Relaxed structures from a DFT study of an adlayer of CH2CHCH2 on Mo(321)

They can include metastable forms and reference structures, such as a clean host or a free molecule. Learned potentials proposed many of the starting structures, and made any amorphous part.

A slab (C27H45Mo66), relaxed in rev-vdW-DF2 with the first 30 atoms held:
138
Lattice="9.9571 0 0 -1.9914 11.1768 0 0 0 27.5" pbc="T T F"
Mo 0 0 6
Mo 7.966 1.863 6
Mo 5.974 3.726 6
Mo 3.983 5.588 6
Mo 1.991 7.451 6
Mo 0 9.314 6
Mo 2.987 0.532 6.841
Mo 0.996 2.395 6.841
Mo 8.961 4.258 6.841
Mo 6.97 6.121 6.841
Mo 4.978 7.983 6.841
Mo 2.987 9.846 6.841
Mo 5.974 1.065 7.683
Mo 3.983 2.927 7.683
Mo 1.991 4.79 7.683
Mo 0 6.653 7.683
Mo 7.966 8.516 7.683
Mo 5.974 10.379 7.683
Mo 8.961 1.597 8.525
Mo 6.97 3.46 8.525
Mo 4.978 5.322 8.525
Mo 2.987 7.185 8.525
Mo 0.996 9.048 8.525
Mo -0.996 10.911 8.525
Mo 3.983 0.266 9.366
Mo 1.991 2.129 9.366
Mo 0 3.992 9.366
Mo 7.966 5.854 9.366
Mo 5.974 7.717 9.366
Mo 3.983 9.58 9.366
Mo 6.962 0.81 10.199
Mo 4.986 2.678 10.221
Mo 3.016 4.513 10.202
Mo 1.005 6.407 10.228
Mo -0.985 8.256 10.227
Mo 6.979 10.123 10.222
Mo -0.003 1.339 10.998
Mo 7.976 3.174 11.029
Mo 4.034 6.878 11.041
Mo 0.037 10.615 11.029
Mo 6.002 5.048 11.088
Mo 2.006 8.773 11.058
Mo 1.049 3.742 11.848
Mo 3.028 1.842 11.86
Mo 8.955 5.594 11.896
Mo 7.054 7.48 11.893
Mo 5.019 9.319 11.876
Mo 3.007 11.157 11.932
Mo 2.03 5.995 12.704
Mo 7.961 0.435 12.806
Mo 6.021 2.328 12.774
Mo 8.012 9.817 12.788
Mo 3.985 4.148 12.93
Mo 0.021 7.926 12.906
Mo 1.043 1.16 13.277
Mo 2.986 8.5 13.37
Mo 8.898 2.937 13.485
Mo 7.008 4.919 13.523
Mo 4.968 6.693 13.518
Mo 0.995 10.343 13.74
Mo 0.07 5.255 14.24
Mo 5.883 8.919 14.312
Mo 3.972 1.504 14.428
Mo 3.936 10.866 14.417
Mo 1.803 3.32 14.466
Mo 7.849 7.21 14.548
H 6.099 2.351 14.684
C 7.066 3.02 14.779
C -1.021 10.935 14.868
C 1.316 8.403 15.046
H 8.076 10.24 14.982
C 7.987 0.749 15.06
C 4.736 5.039 15.144
C 0.224 7.387 15.114
H 2.308 7.848 15.101
C 3.938 3.789 15.167
H -0.155 10.383 15.334
C 8.116 2.196 15.362
H 8.818 0.184 15.475
H 6.786 3.83 15.468
C 4.05 6.261 15.503
C 0.914 1.069 15.565
H 2.966 6.13 15.583
H 7.18 0.339 15.747
H 5.675 4.962 15.69
H 0.712 6.523 15.662
H 4.51 3.033 15.761
H 3.067 4.012 15.848
H -0.56 7.766 15.825
C 1.29 9.557 15.906
H 2.928 0.831 15.986
C 2.156 1.653 16
H 5.034 8.336 15.993
H 0.03 1.335 16.132
C 4.415 9.254 16.186
H 6.849 9.587 16.194
H 8.512 2.52 16.336
H 3.461 8.729 16.286
H 2.229 9.878 16.33
C 0.791 4.191 16.389
H -0.116 4.837 16.353
H 8.104 4.761 16.419
H 4.457 6.744 16.396
C 7.335 8.601 16.399
H 5.678 0.107 16.478
C 5.119 1.075 16.506
C 7.814 5.806 16.578
H 0.479 9.616 16.641
H 5.879 1.855 16.663
H 0.373 3.224 16.703
H 6.553 7.994 16.861
H 2.212 2.1 16.997
H 8.69 6.302 17.023
C 1.657 4.717 17.478
C 8.283 8.877 17.514
C 6.758 5.783 17.612
C 4.777 9.741 17.554
C 4.311 0.925 17.742
H 5.645 10.401 17.671
H 3.735 0 17.843
H 2.432 4.025 17.837
H 0.853 6.673 17.827
H -1.911 10.984 17.791
H 6.609 3.674 17.901
H -1.18 7.997 17.945
H 6.379 6.731 18.012
C 1.6 5.916 18.082
C -1.442 10.053 18.12
C 6.25 4.672 18.172
H 3.205 8.775 18.611
C 4.214 1.81 18.747
H 4.749 2.756 18.74
C 4.081 9.43 18.657
H 2.308 6.18 18.869
H 5.489 4.734 18.951
H -0.771 10.12 18.978
H 3.587 1.597 19.615
H 4.354 9.828 19.635
